Relaxed point defects in MgTe (F-43m)

Each is one defect in a periodic cell, named by the atoms that it adds and removes. Nearby atoms may have rearranged, and its site needn't be the most stable one. Unless it was free, the lattice is the bulk crystal's, which may come from another functional.

Tl in place of one Mg atom (Mg63Te64Tl, atomic moments summing to 0.6 μB), relaxed in r2SCAN+rVV10:
128
Lattice="-12.8827 0 12.8827 0 12.8827 12.8827 -12.8827 12.8827 0" pbc="T T T"
Mg -6.446 6.44 0.007
Mg -9.62 9.617 0.01
Mg -9.656 6.431 3.225
Mg -3.225 6.439 3.22
Mg -6.436 9.652 3.222
Mg -3.253 0.002 3.252
Mg -0.017 3.263 3.261
Mg -12.873 9.627 3.252
Mg -9.621 12.867 3.262
Te -4.83 4.824 4.829
Te -8.049 8.045 4.834
Te -11.271 11.268 4.837
Te -14.496 14.49 4.833
Mg -6.435 0.006 6.435
Mg -12.874 6.446 6.431
Mg -6.441 6.43 6.443
Mg -0.01 6.438 6.44
Mg -9.661 9.653 6.445
Mg -3.224 9.651 6.434
Mg -12.884 12.881 6.445
Mg -6.445 12.868 6.437
Mg -16.107 16.098 6.444
Mg -9.665 16.102 6.439
Te -14.496 17.707 8.05
Te -8.054 4.824 8.054
Te -11.273 8.047 8.054
Te -4.833 8.045 8.05
Te -14.497 11.269 8.051
Te -8.055 11.266 8.051
Te -17.713 14.489 8.055
Te -11.272 14.49 8.051
Mg -9.616 0.001 9.618
Mg -12.873 3.267 9.609
Mg -0.009 9.614 9.619
Mg -3.27 12.863 9.61
Mg -9.661 6.441 9.659
Mg -12.884 9.661 9.659
Mg -6.448 9.653 9.657
Mg -16.103 12.88 9.663
Mg -9.663 12.88 9.661
Mg -19.322 16.099 9.662
Mg -12.882 16.101 9.661
Mg -6.448 16.103 9.654
Mg -16.105 19.314 9.658
Mg -9.66 19.317 9.657
Te -11.275 4.835 11.269
Te -8.056 8.049 11.269
Te -14.498 8.054 11.267
Te -17.715 11.269 11.269
Te -11.275 11.269 11.268
Te -4.837 11.266 11.267
Te -20.934 14.491 11.272
Te -14.492 14.489 11.271
Te -8.051 14.49 11.269
Te -17.712 17.708 11.269
Te -11.27 17.709 11.271
Te -14.493 20.926 11.269
Tl -12.865 0.046 12.857
Mg -9.618 3.27 12.872
Mg -12.887 6.449 12.88
Mg -6.434 6.446 12.871
Mg -3.252 9.626 12.871
Mg -16.106 9.662 12.881
Mg -9.662 9.662 12.879
Mg -19.321 12.88 12.882
Mg -12.882 12.88 12.881
Mg -6.443 12.881 12.88
Mg -16.101 16.101 12.882
Mg -9.66 16.1 12.881
Mg -3.27 16.146 12.885
Mg -12.879 19.319 12.883
Te -14.498 4.833 14.489
Te -17.712 8.047 14.49
Te -11.274 8.054 14.489
Te -20.929 11.266 14.496
Te -14.493 11.27 14.489
Te -8.052 11.27 14.489
Te -17.712 14.49 14.491
Te -11.271 14.489 14.49
Te -4.831 14.49 14.49
Te -20.905 17.744 14.497
Te -14.49 17.71 14.492
Te -8.05 17.707 14.495
Te -17.729 20.917 14.496
Te -11.267 20.926 14.497
Te -24.009 14.641 14.638
Te -14.606 24.039 14.605
Mg -9.663 6.444 16.102
Mg -12.885 9.661 16.102
Mg -6.441 9.66 16.1
Mg -16.102 12.88 16.102
Mg -9.661 12.879 16.101
Mg -19.322 16.103 16.101
Mg -12.881 16.099 16.102
Mg -6.442 16.098 16.103
Mg -16.103 19.322 16.1
Te -14.496 8.047 17.707
Te -17.712 11.266 17.71
Te -11.272 11.269 17.711
Te -20.911 14.499 17.734
Te -14.491 14.489 17.713
Te -8.052 14.49 17.709
Te -24.151 17.737 17.733
Te -17.714 17.715 17.706
Te -11.269 17.707 17.713
Te -20.932 20.933 17.706
Te -14.5 20.918 17.727
Te -17.73 24.149 17.727
Mg -9.658 9.656 19.317
Mg -12.881 12.879 19.322
Mg -16.107 16.105 19.314
Mg -9.659 16.098 19.32
Mg -19.324 19.323 19.318
Mg -16.105 22.543 19.321
Te -14.496 11.264 20.927
Te -17.741 14.5 20.902
Te -11.269 14.49 20.932
Te -20.936 17.712 20.925
Te -14.501 17.742 20.901
Te -24.146 20.907 20.907
Te -17.714 20.934 20.927
Te -20.907 24.145 20.905
Mg -16.107 19.328 22.537
Mg -19.32 22.539 22.539
Te -14.645 14.64 23.996
Te -24.018 24.014 24.017
Te -17.743 17.741 24.14
Te -20.913 20.91 24.144

Ag in place of one Mg atom (AgMg26Te27, charge -1), relaxed in r2SCAN+rVV10:
54
Lattice="9.662 0 -9.662 0 9.662 -9.662 9.662 9.662 0" pbc="T T T"
Mg 12.863 12.864 -19.294
Mg 16.128 16.126 -19.294
Te 11.288 11.285 -17.697
Te 14.496 14.495 -17.718
Te 17.709 17.707 -17.707
Mg 12.864 9.689 -16.12
Mg 9.685 12.861 -16.125
Mg 16.095 12.89 -16.094
Mg 12.89 16.093 -16.097
Mg 19.293 16.126 -16.122
Mg 16.123 19.292 -16.125
Te 11.274 8.049 -14.494
Te 8.043 11.276 -14.497
Te 14.497 11.264 -14.491
Te 11.269 14.489 -14.497
Te 17.718 14.492 -14.491
Te 14.492 17.715 -14.492
Mg 12.878 6.445 -12.877
Mg 9.661 9.666 -12.895
Mg 16.125 9.682 -12.863
Mg 6.444 12.882 -12.878
Mg 12.893 12.888 -12.893
Mg 19.296 12.859 -12.862
Mg 9.699 16.119 -12.86
Mg 16.095 16.093 -12.89
Mg 12.863 19.293 -12.86
Te 11.274 4.826 -11.275
Te 14.496 8.048 -11.272
Te 8.047 8.053 -11.274
Te 4.826 11.278 -11.277
Te 11.273 11.279 -11.272
Te 17.699 11.281 -11.287
Te 8.05 14.498 -11.275
Te 14.49 14.495 -11.268
Te 11.281 17.705 -11.278
Ag 9.667 0.031 -9.659
Mg 9.66 6.43 -9.663
Mg 6.427 9.666 -9.661
Mg 12.894 9.665 -9.661
Mg 9.662 12.9 -9.658
Mg 16.12 12.861 -9.694
Mg 12.863 16.127 -9.687
Te 8.046 4.826 -8.052
Te 4.83 8.05 -8.046
Te 11.274 8.05 -8.05
Te 8.051 11.275 -8.048
Te 14.497 11.277 -8.046
Te 11.277 14.501 -8.045
Mg 6.448 6.445 -6.443
Mg 9.663 9.663 -6.425
Mg 12.88 12.882 -6.443
Te 4.831 4.834 -4.83
Te 8.055 8.045 -4.825
Te 11.279 11.276 -4.825

Ag in place of one Mg atom (AgMg26Te27, charge +1, atomic moments summing to 1.2 μB), relaxed in r2SCAN+rVV10:
54
Lattice="9.662 0 -9.662 0 9.662 -9.662 9.662 9.662 0" pbc="T T T"
Te 14.502 14.516 -17.707
Te 17.726 17.752 -17.731
Te 11.333 11.203 -17.647
Mg 9.672 12.873 -16.086
Te 11.29 8.041 -14.458
Te 8.072 11.271 -14.471
Te 14.497 11.322 -14.488
Te 11.281 14.516 -14.483
Te 17.715 14.516 -14.495
Te 14.496 17.709 -14.49
Mg 6.46 6.459 -12.863
Mg 9.679 9.659 -12.861
Mg 6.447 12.885 -12.874
Mg 12.873 12.901 -12.867
Te 14.458 8.035 -11.289
Te 8.06 8.059 -11.262
Te 17.652 11.19 -11.34
Te 4.846 11.27 -11.255
Te 11.277 11.285 -11.271
Te 8.057 14.494 -11.268
Te 14.49 14.515 -11.268
Te 11.248 17.751 -11.268
Te 11.25 4.79 -11.248
Ag 9.669 0.131 -9.657
Mg 9.663 6.447 -9.66
Mg 12.868 9.655 -9.677
Mg 3.232 12.871 -9.655
Mg 9.659 12.872 -9.663
Mg 16.098 12.865 -9.652
Mg 3.221 6.465 -9.614
Mg 6.455 9.658 -9.647
Te 8.077 4.79 -8.07
Te 11.266 8.057 -8.058
Te 14.475 11.266 -8.066
Te 11.263 14.495 -8.059
Te 4.859 8.042 -8.036
Te 8.046 11.283 -8.049
Mg 6.447 6.385 -6.456
Mg 12.869 6.459 -6.455
Mg 9.643 9.655 -6.461
Mg 6.456 12.901 -6.451
Mg 12.874 12.887 -6.451
Mg 6.43 0.068 -6.422
Mg 0.048 6.464 -6.432
Mg 3.286 9.621 -6.372
Te 8.032 8.034 -4.869
Te 11.255 11.267 -4.855
Te 4.829 4.805 -4.832
Mg 6.372 9.602 -3.291
Mg 3.235 0.068 -3.238
Mg 3.209 6.384 -3.21
Mg 9.614 6.454 -3.235
Mg 9.669 12.867 -3.231
Mg 6.434 6.457 -0.047

Ag in place of one Mg atom (AgMg26Te27, charge +3), relaxed in r2SCAN+rVV10:
54
Lattice="9.662 0 -9.662 0 9.662 -9.662 9.662 9.662 0" pbc="T T T"
Te 14.496 14.488 -17.735
Te 17.701 17.822 -17.729
Te 11.34 11.116 -17.645
Mg 9.697 6.508 -16.094
Mg 9.641 12.837 -16.081
Te 8.042 11.25 -14.457
Te 14.492 11.34 -14.49
Te 11.249 14.49 -14.475
Te 17.72 14.49 -14.517
Te 14.488 17.64 -14.496
Te 11.28 8.045 -14.446
Mg 6.461 6.423 -12.861
Mg 12.84 12.892 -12.85
Mg 9.658 9.66 -12.844
Te 17.628 11.095 -11.36
Te 11.234 4.738 -11.256
Te 8.058 8.014 -11.269
Te 14.409 8.033 -11.295
Te 4.866 11.25 -11.286
Te 11.246 11.277 -11.255
Te 8.05 14.536 -11.266
Te 14.476 14.485 -11.26
Te 11.252 17.823 -11.29
Ag 9.66 0.098 -9.663
Mg 9.659 6.419 -9.668
Mg 16.071 6.504 -9.718
Mg 6.481 9.661 -9.672
Mg 12.828 9.655 -9.665
Mg 3.238 12.835 -9.692
Mg 9.651 12.917 -9.668
Mg 3.223 6.508 -9.63
Mg 16.081 12.823 -9.643
Te 8.075 4.738 -8.088
Te 4.878 8.044 -8.054
Te 11.257 8.01 -8.061
Te 8.062 11.278 -8.076
Te 14.438 11.251 -8.056
Te 11.248 14.545 -8.076
Mg 6.451 6.369 -6.487
Mg 12.852 6.418 -6.465
Mg 9.653 9.657 -6.493
Mg 6.465 12.892 -6.484
Mg 12.856 12.932 -6.469
Mg 6.369 0.072 -6.381
Mg 3.324 9.588 -6.343
Te 8.021 8.035 -4.912
Te 11.265 11.257 -4.889
Te 4.822 4.814 -4.844
Mg 3.275 0.075 -3.297
Mg 9.597 6.502 -3.252
Mg 6.322 9.558 -3.333
Mg 9.671 12.828 -3.25
Mg 6.448 3.264 -3.215
Mg 3.182 6.367 -3.211

Ag in place of one Mg atom (AgMg26Te27, atomic moments summing to 0.6 μB), relaxed in r2SCAN+rVV10:
54
Lattice="9.662 0 -9.662 0 9.662 -9.662 9.662 9.662 0" pbc="T T T"
Te 11.269 11.268 -17.692
Te 14.487 14.513 -17.719
Te 17.764 17.645 -17.746
Mg 12.876 9.68 -16.106
Mg 16.094 12.896 -16.115
Te 11.296 8.042 -14.485
Te 8.08 11.278 -14.507
Te 14.493 11.289 -14.505
Te 11.291 14.521 -14.5
Te 17.696 14.521 -14.509
Te 14.495 17.772 -14.509
Mg 6.44 6.482 -12.9
Mg 9.682 9.661 -12.891
Mg 16.109 9.685 -12.897
Mg 6.423 12.841 -12.893
Mg 12.89 12.894 -12.899
Mg 19.294 12.905 -12.886
Te 11.267 4.833 -11.277
Te 8.055 8.071 -11.279
Te 14.505 8.051 -11.29
Te 4.801 11.264 -11.254
Te 11.29 11.276 -11.286
Te 17.708 11.274 -11.306
Te 8.04 14.443 -11.286
Te 14.493 14.522 -11.3
Te 11.214 17.646 -11.251
Ag 9.655 0.042 -9.67
Mg 9.663 6.45 -9.674
Mg 6.426 9.652 -9.659
Mg 12.895 9.657 -9.681
Mg 9.661 12.853 -9.666
Mg 16.126 12.9 -9.71
Mg 12.849 3.222 -9.638
Mg 12.876 16.082 -9.64
Te 8.055 4.837 -8.068
Te 11.272 8.068 -8.066
Te 8.035 11.268 -8.052
Te 14.519 11.274 -8.09
Te 4.818 8.045 -8.049
Te 11.284 14.444 -8.049
Mg 6.501 0.036 -6.497
Mg 9.689 3.246 -6.458
Mg 6.428 6.423 -6.455
Mg 12.89 6.474 -6.452
Mg 0.055 6.418 -6.433
Mg 9.643 9.65 -6.445
Mg 12.898 12.842 -6.441
Te 4.831 4.806 -4.835
Te 8.029 8.039 -4.846
Te 11.242 11.271 -4.832
Mg 3.236 6.425 -3.217
Mg 9.614 6.411 -3.242
Mg 12.821 9.683 -3.186
Mg 6.445 6.422 -0.044

Ag in place of one Mg atom (AgMg26Te27, charge +2, atomic moments summing to 0.6 μB), loosely relaxed in r2SCAN+rVV10:
54
Lattice="9.662 0 -9.662 0 9.662 -9.662 9.662 9.662 0" pbc="T T T"
Te 10.24 10.23 -17.778
Te 14.878 14.89 -17.65
Te 17.924 17.898 -17.344
Te 14.301 11.266 -14.809
Te 11.242 14.318 -14.782
Te 17.701 14.505 -14.417
Te 14.455 17.712 -14.401
Te 11.278 8.035 -14.298
Te 8.032 11.259 -14.304
Mg 12.81 12.816 -13.019
Mg 9.712 3.256 -12.856
Mg 12.944 6.431 -12.786
Mg 6.432 6.455 -12.811
Mg 6.446 12.937 -12.782
Mg 9.66 9.654 -12.703
Te 17.451 11.41 -11.526
Te 14.413 14.42 -11.398
Te 11.427 17.481 -11.448
Te 14.552 8.148 -11.285
Te 8.143 14.557 -11.268
Te 11.3 4.83 -11.156
Te 8.026 8.031 -11.18
Te 11.307 11.31 -11.231
Te 4.843 11.298 -11.139
Mg 15.978 12.898 -9.698
Mg 12.933 15.975 -9.658
Mg 9.67 6.473 -9.576
Mg 6.484 9.668 -9.557
Mg 12.902 9.689 -9.635
Mg 9.693 12.905 -9.629
Te 7.986 4.788 -8.129
Te 4.816 7.983 -8.092
Te 11.294 8.092 -8.032
Te 8.097 11.303 -8.018
Te 14.511 11.269 -8.005
Te 11.295 14.494 -7.998
Mg 9.393 3.071 -6.522
Mg 3.064 9.402 -6.531
Mg 3.234 3.21 -6.397
Mg 6.421 6.387 -6.443
Mg 12.892 6.496 -6.446
Mg 9.68 9.676 -6.413
Mg 6.496 12.913 -6.448
Mg 6.327 0.117 -6.222
Mg 0.155 6.325 -6.222
Te 8.04 8.026 -4.888
Te 4.832 4.819 -4.77
Te 11.277 11.286 -4.785
Mg 6.28 9.682 -3.494
Mg 9.692 6.313 -3.437
Mg 3.238 0.078 -3.173
Ag 9.652 9.678 -1.113
Mg 3.853 3.854 -0.256
Mg 6.765 6.778 -0.135

Bi in place of one Te atom (BiMg27Te26, charge +1), relaxed in r2SCAN+rVV10:
54
Lattice="9.662 0 -9.662 0 9.662 -9.662 9.662 9.662 0" pbc="T T T"
Te 18.067 18.066 -17.66
Te 13.711 13.713 -17.644
Bi 11.594 11.558 -17.238
Te 17.564 14.499 -14.78
Te 14.491 17.568 -14.783
Te 11.318 8.062 -14.444
Te 8.045 11.32 -14.445
Te 14.576 11.232 -14.246
Te 11.23 14.578 -14.243
Mg 16.066 16.073 -13.019
Mg 9.674 9.685 -12.878
Mg 12.876 12.876 -12.774
Mg 16.187 9.63 -12.722
Mg 9.63 16.186 -12.712
Te 11.092 4.834 -11.494
Te 4.829 11.106 -11.482
Te 8.011 8.015 -11.401
Te 17.803 11.354 -11.256
Te 14.532 14.53 -11.279
Te 14.495 8.011 -11.157
Te 11.25 11.258 -11.211
Te 11.357 17.8 -11.247
Te 8.009 14.496 -11.142
Mg 9.593 6.43 -9.751
Mg 6.464 3.262 -9.662
Mg 3.266 6.458 -9.658
Mg 6.432 9.601 -9.749
Mg 12.867 9.674 -9.596
Mg 9.678 12.87 -9.582
Te 11.209 7.996 -8.117
Te 7.994 11.213 -8.108
Te 14.513 11.304 -8.068
Te 11.311 14.514 -8.053
Te 8.047 4.878 -8.045
Te 4.9 8.03 -8.047
Mg 6.469 0.078 -6.452
Mg 12.671 6.276 -6.504
Mg 9.611 9.608 -6.483
Mg 6.274 12.681 -6.502
Mg 3.234 3.223 -6.441
Mg 6.468 6.449 -6.401
Mg 0.08 6.473 -6.447
Mg 9.578 3.451 -6.252
Mg 3.483 9.549 -6.247
Te 11.241 11.236 -4.919
Te 4.839 4.841 -4.82
Te 8.054 8.049 -4.756
Mg 12.901 9.509 -3.473
Mg 9.507 12.897 -3.484
Mg 6.417 3.257 -3.195
Mg 3.25 6.419 -3.202
Mg 2.883 2.897 -0.583
Mg 6.964 6.972 -0.172
Mg 0.362 0.365 -0.046

Bi in place of one Te atom (BiMg27Te26, charge +3), loosely relaxed in r2SCAN+rVV10:
54
Lattice="9.662 0 -9.662 0 9.662 -9.662 9.662 9.662 0" pbc="T T T"
Te 17.759 17.786 -17.685
Te 14.532 14.612 -17.58
Mg 16.261 13.015 -16.062
Te 11.446 8.436 -14.856
Te 11.225 14.337 -14.6
Te 7.832 11.245 -14.468
Te 17.842 14.663 -14.487
Te 14.42 17.74 -14.477
Te 14.974 11.495 -14.107
Mg 12.799 6.698 -13.018
Mg 9.719 9.774 -13.007
Mg 9.66 3.277 -12.886
Mg 6.433 6.497 -12.932
Mg 12.883 12.865 -12.864
Mg 16.422 9.712 -12.513
Te 11.173 17.385 -11.473
Te 11.157 5.13 -11.401
Te 8.05 8.183 -11.415
Te 14.509 8.083 -11.288
Te 11.252 11.282 -11.301
Te 14.578 14.46 -11.336
Te 7.865 14.382 -11.225
Te 18.079 11.338 -10.969
Te 4.306 11.125 -10.898
Mg 13.235 4.028 -10.087
Mg 12.729 15.792 -9.847
Mg 9.568 6.64 -9.672
Mg 12.835 9.649 -9.692
Mg 6.48 9.67 -9.735
Mg 9.569 12.784 -9.673
Mg 16.084 12.812 -9.681
Mg 9.896 19.026 -9.695
Mg 16.126 6.533 -9.601
Te 4.697 7.926 -8.291
Bi 2.799 10.281 -8.247
Te 7.852 5.005 -8.139
Te 14.428 11.274 -8.101
Te 11.174 14.406 -8.076
Te 11.213 8.102 -8.031
Te 7.942 11.228 -8.029
Mg 0.103 6.522 -6.5
Mg 15.965 9.629 -6.515
Mg 12.751 12.772 -6.486
Mg 12.767 6.503 -6.407
Mg 9.55 9.618 -6.419
Mg 6.276 6.325 -6.294
Mg 9.085 3.577 -6.176
Mg 4.325 9.467 -5.825
Te 4.596 4.756 -4.766
Te 7.88 8.015 -4.809
Te 11.144 11.24 -4.82
Mg 9.464 6.2 -3.334
Mg 12.655 9.534 -3.278
Mg 6.277 3.207 -3.196

Bi in place of one Te atom (BiMg27Te26, charge +2, atomic moments summing to 0.6 μB), loosely relaxed in r2SCAN+rVV10:
54
Lattice="9.662 0 -9.662 0 9.662 -9.662 9.662 9.662 0" pbc="T T T"
Te 13.738 13.695 -17.686
Te 18.073 18.063 -17.668
Bi 11.734 11.513 -17.28
Te 17.559 14.529 -14.788
Te 14.482 17.551 -14.788
Te 11.284 8.045 -14.398
Te 8.044 11.249 -14.432
Te 11.273 14.506 -14.287
Te 14.642 11.298 -14.183
Mg 16.052 16.07 -13.015
Mg 9.669 9.66 -12.804
Mg 9.637 16.141 -12.759
Mg 12.893 12.872 -12.694
Te 11.059 4.868 -11.54
Te 4.821 11.101 -11.522
Te 7.965 8.012 -11.368
Te 17.794 11.387 -11.283
Te 11.34 17.788 -11.287
Te 14.507 8.003 -11.152
Te 11.255 11.247 -11.183
Te 8.029 14.478 -11.161
Te 14.519 14.573 -11.237
Mg 9.599 6.449 -9.765
Mg 6.435 3.248 -9.672
Mg 6.41 9.635 -9.747
Mg 3.221 6.483 -9.64
Mg 12.883 9.665 -9.582
Mg 9.684 12.871 -9.567
Te 8.055 4.862 -8.071
Te 11.21 7.986 -8.121
Te 7.994 11.21 -8.111
Te 14.516 11.302 -8.057
Te 4.804 8.135 -8.027
Te 11.312 14.515 -8.041
Mg 6.454 0.046 -6.475
Mg 12.678 6.287 -6.521
Mg 0.082 6.475 -6.458
Mg 9.612 9.604 -6.49
Mg 6.319 12.69 -6.498
Mg 3.238 3.225 -6.438
Mg 6.442 6.481 -6.449
Mg 9.412 3.513 -6.123
Mg 3.562 9.493 -5.971
Te 11.236 11.238 -4.937
Te 4.858 4.851 -4.846
Te 8.057 8.026 -4.785
Mg 12.882 9.504 -3.506
Mg 9.5 12.901 -3.529
Mg 6.426 3.267 -3.212
Mg 3.279 6.413 -3.201
Mg 6.559 9.596 -3.05
Mg 2.943 3.011 -0.699
Mg 6.991 6.959 -0.191
Mg 0.279 0.318 -0.118

Bi in place of one Te atom (BiMg64Te63, charge -1), relaxed in r2SCAN+rVV10:
128
Lattice="-12.8827 0 12.8827 0 12.8827 12.8827 -12.8827 12.8827 0" pbc="T T T"
Mg -6.435 3.218 3.221
Mg -9.665 6.449 3.221
Mg -12.884 9.684 3.224
Mg -16.081 12.877 3.222
Te -4.836 4.84 4.834
Te -8.045 8.052 4.831
Te -11.256 11.25 4.848
Te -14.526 14.509 4.854
Mg -3.225 3.225 6.445
Mg -12.885 6.44 6.449
Mg -6.437 6.451 6.44
Mg -9.661 9.665 6.44
Mg -19.325 12.878 6.447
Mg -12.888 12.879 6.4
Mg -9.665 3.219 6.457
Te -8.041 4.842 8.045
Te -11.27 8.058 8.043
Te -14.493 11.271 8.045
Te -17.71 14.493 8.046
Te -11.279 14.488 8.036
Te -4.825 8.06 8.053
Te -8.043 11.272 8.054
Te -14.498 17.723 8.056
Mg -6.427 3.226 9.649
Mg -9.658 6.457 9.649
Mg -9.67 12.886 9.644
Mg -12.88 16.097 9.644
Mg -12.878 3.22 9.702
Mg -3.212 6.451 9.665
Mg -12.888 9.656 9.655
Mg -6.434 9.675 9.664
Mg -22.546 12.884 9.697
Mg -16.106 12.877 9.653
Te -11.248 4.866 11.24
Te -20.898 14.512 11.237
Te -14.49 8.047 11.272
Te -8.04 8.062 11.262
Te -17.713 11.27 11.267
Te -11.274 11.273 11.265
Te -4.825 11.275 11.272
Te -14.495 14.493 11.265
Te -8.056 14.487 11.266
Te -17.705 17.725 11.263
Te -11.278 17.709 11.267
Te -14.491 20.939 11.272
Mg -16.072 3.217 12.891
Mg -19.32 6.44 12.88
Mg -12.882 6.406 12.881
Mg -6.425 6.458 12.88
Mg -22.542 9.689 12.888
Mg -16.106 9.656 12.875
Mg -9.668 9.652 12.879
Mg -25.716 12.925 12.938
Mg -19.352 12.881 12.875
Mg -12.887 12.879 12.875
Mg -6.435 12.885 12.883
Mg -22.549 16.093 12.894
Mg -16.114 16.099 12.88
Mg -9.662 16.103 12.876
Mg -12.879 19.331 12.884
Mg -16.097 22.551 12.889
Te -14.523 4.862 14.512
Te -11.276 8.048 14.489
Te -17.715 8.054 14.49
Te -20.903 11.247 14.506
Te -14.497 11.273 14.49
Te -8.057 11.269 14.488
Bi -24.129 14.53 14.502
Te -17.72 14.492 14.486
Te -11.276 14.49 14.49
Te -4.831 14.49 14.496
Te -14.495 17.709 14.487
Te -8.055 17.711 14.494
Te -20.896 17.752 14.473
Te -17.704 20.943 14.493
Te -11.273 20.936 14.493
Te -14.51 24.134 14.487
Mg -16.109 6.455 16.104
Mg -19.313 9.661 16.102
Mg -12.882 9.654 16.098
Mg -22.564 12.912 16.071
Mg -16.114 12.888 16.098
Mg -9.663 12.878 16.106
Mg -25.745 16.083 16.082
Mg -19.357 16.099 16.097
Mg -12.887 16.102 16.106
Mg -22.554 19.287 16.094
Mg -16.109 19.322 16.104
Mg -19.328 22.536 16.104
Te -14.498 8.061 17.723
Te -17.706 11.271 17.721
Te -11.28 11.273 17.717
Te -20.903 14.474 17.741
Te -14.495 14.487 17.717
Te -8.057 14.493 17.717
Te -24.178 17.746 17.745
Te -17.714 17.705 17.708
Te -11.272 17.709 17.717
Te -20.946 20.928 17.706
Te -14.493 20.925 17.713
Te -17.722 24.151 17.713
Mg -12.881 6.456 19.336
Mg -16.095 9.674 19.33
Mg -19.311 12.889 19.334
Mg -12.879 12.888 19.34
Mg -22.553 16.096 19.283
Mg -16.107 16.105 19.33
Mg -19.336 19.312 19.316
Mg -22.544 22.539 19.325
Mg -16.108 22.538 19.322
Te -14.492 11.274 20.942
Te -17.705 14.491 20.943
Te -11.271 14.495 20.946
Te -20.945 17.701 20.93
Te -14.488 17.705 20.938
Te -24.156 20.942 20.943
Te -17.722 20.923 20.932
Te -20.942 24.156 20.935
Mg -19.323 16.104 22.539
Mg -22.544 19.322 22.537
Mg -16.104 19.314 22.547
Mg -19.332 22.54 22.545
Mg -16.093 12.896 22.554
Mg -25.755 22.553 22.552
Te -14.504 14.479 24.148
Te -24.165 24.138 24.145
Te -17.715 17.704 24.161
Te -20.942 20.927 24.159

Bi in place of one Te atom (BiMg64Te63, atomic moments summing to 0.6 μB), relaxed in r2SCAN+rVV10:
128
Lattice="-12.8827 0 12.8827 0 12.8827 12.8827 -12.8827 12.8827 0" pbc="T T T"
Mg -9.664 9.658 0.008
Mg -3.19 0.023 3.198
Mg -6.439 3.224 3.214
Mg -9.661 6.437 3.222
Mg -6.418 9.63 3.233
Mg -9.586 12.791 3.322
Te -14.394 14.54 4.733
Te -4.817 4.822 4.823
Te -8.04 8.03 4.843
Te -11.275 11.216 4.879
Mg -6.438 0.02 6.444
Mg -9.669 3.224 6.444
Mg -6.432 6.414 6.448
Mg -3.217 9.642 6.439
Mg -16.1 9.685 6.436
Mg -12.866 12.905 6.416
Mg -16.063 16.088 6.403
Mg -9.648 9.626 6.47
Mg -6.415 12.863 6.468
Te -14.499 11.317 8.031
Te -11.262 14.501 8.047
Te -14.485 17.706 8.04
Te -8.059 4.823 8.063
Te -11.285 8.045 8.065
Te -4.83 8.038 8.052
Te -8.045 11.259 8.061
Te -17.715 14.524 8.052
Mg -0.012 9.628 9.638
Mg -12.889 9.698 9.638
Mg -3.243 12.863 9.639
Mg -9.681 0.025 9.692
Mg -9.666 6.448 9.661
Mg -6.442 9.642 9.666
Mg -19.332 9.686 9.669
Mg -16.111 12.902 9.661
Mg -9.657 12.884 9.659
Mg -19.365 16.088 9.703
Mg -12.876 16.106 9.66
Mg -16.11 19.297 9.656
Te -11.328 4.883 11.248
Te -14.526 8.108 11.243
Te -8.06 8.047 11.281
Te -17.74 11.318 11.275
Te -11.274 11.282 11.269
Te -4.837 11.26 11.269
Te -14.494 14.505 11.272
Te -8.05 14.498 11.27
Te -17.727 17.705 11.281
Te -11.267 17.719 11.268
Te -14.503 20.914 11.263
Te -21.037 14.544 11.373
Mg -0.078 12.792 12.792
Mg -19.323 6.446 12.876
Mg -6.442 6.446 12.888
Mg -12.915 6.515 12.852
Mg -3.243 9.63 12.872
Mg -16.13 9.698 12.88
Mg -9.662 9.676 12.881
Mg -19.36 12.907 12.906
Mg -12.885 12.892 12.882
Mg -6.438 12.884 12.877
Mg -16.107 16.106 12.89
Mg -9.66 16.108 12.881
Mg -12.883 19.32 12.883
Mg -9.76 3.388 12.969
Te -14.508 4.873 14.442
Te -17.702 8.045 14.484
Te -11.275 8.07 14.492
Te -20.902 11.228 14.504
Te -14.497 11.282 14.493
Te -8.049 11.282 14.494
Bi -24.148 14.276 14.491
Te -17.721 14.502 14.504
Te -11.274 14.502 14.494
Te -4.827 14.501 14.483
Te -14.498 17.719 14.498
Te -8.048 17.719 14.488
Te -20.917 17.761 14.544
Te -17.725 20.929 14.504
Te -11.273 20.925 14.495
Te -14.527 24.109 14.487
Mg -12.791 3.381 16.024
Mg -16.1 6.443 16.097
Mg -9.633 6.517 16.131
Mg -12.885 9.676 16.105
Mg -6.416 9.698 16.107
Mg -16.109 12.885 16.109
Mg -9.662 12.892 16.104
Mg -19.324 16.099 16.126
Mg -12.886 16.108 16.106
Mg -16.106 19.328 16.111
Mg -12.881 22.539 16.101
Te -14.485 8.045 17.706
Te -17.706 11.259 17.72
Te -11.272 11.282 17.717
Te -14.498 14.498 17.717
Te -8.052 14.505 17.713
Te -17.716 17.724 17.722
Te -11.278 17.719 17.718
Te -24.099 17.762 17.736
Te -14.5 20.939 17.718
Te -20.905 20.993 17.742
Te -17.691 24.201 17.714
Te -20.892 14.479 17.76
Mg -12.877 6.446 19.325
Mg -9.658 9.698 19.349
Mg -12.889 12.885 19.328
Mg -22.519 16.099 19.332
Mg -16.109 16.108 19.325
Mg -19.316 19.339 19.334
Mg -12.891 19.329 19.324
Te -14.497 11.26 20.928
Te -17.711 14.5 20.937
Te -11.283 14.502 20.939
Te -20.925 17.724 20.94
Te -14.505 17.724 20.931
Te -24.144 20.928 20.923
Te -17.718 20.968 20.934
Te -20.934 24.2 20.956
Mg -19.321 16.107 22.544
Mg -12.908 16.1 22.539
Mg -22.537 19.33 22.546
Mg -16.116 19.339 22.532
Te -14.535 14.479 24.112
Te -17.714 17.724 24.146
Te -24.154 24.101 24.114
Te -20.93 20.94 24.154
Mg -16.106 16.098 25.742
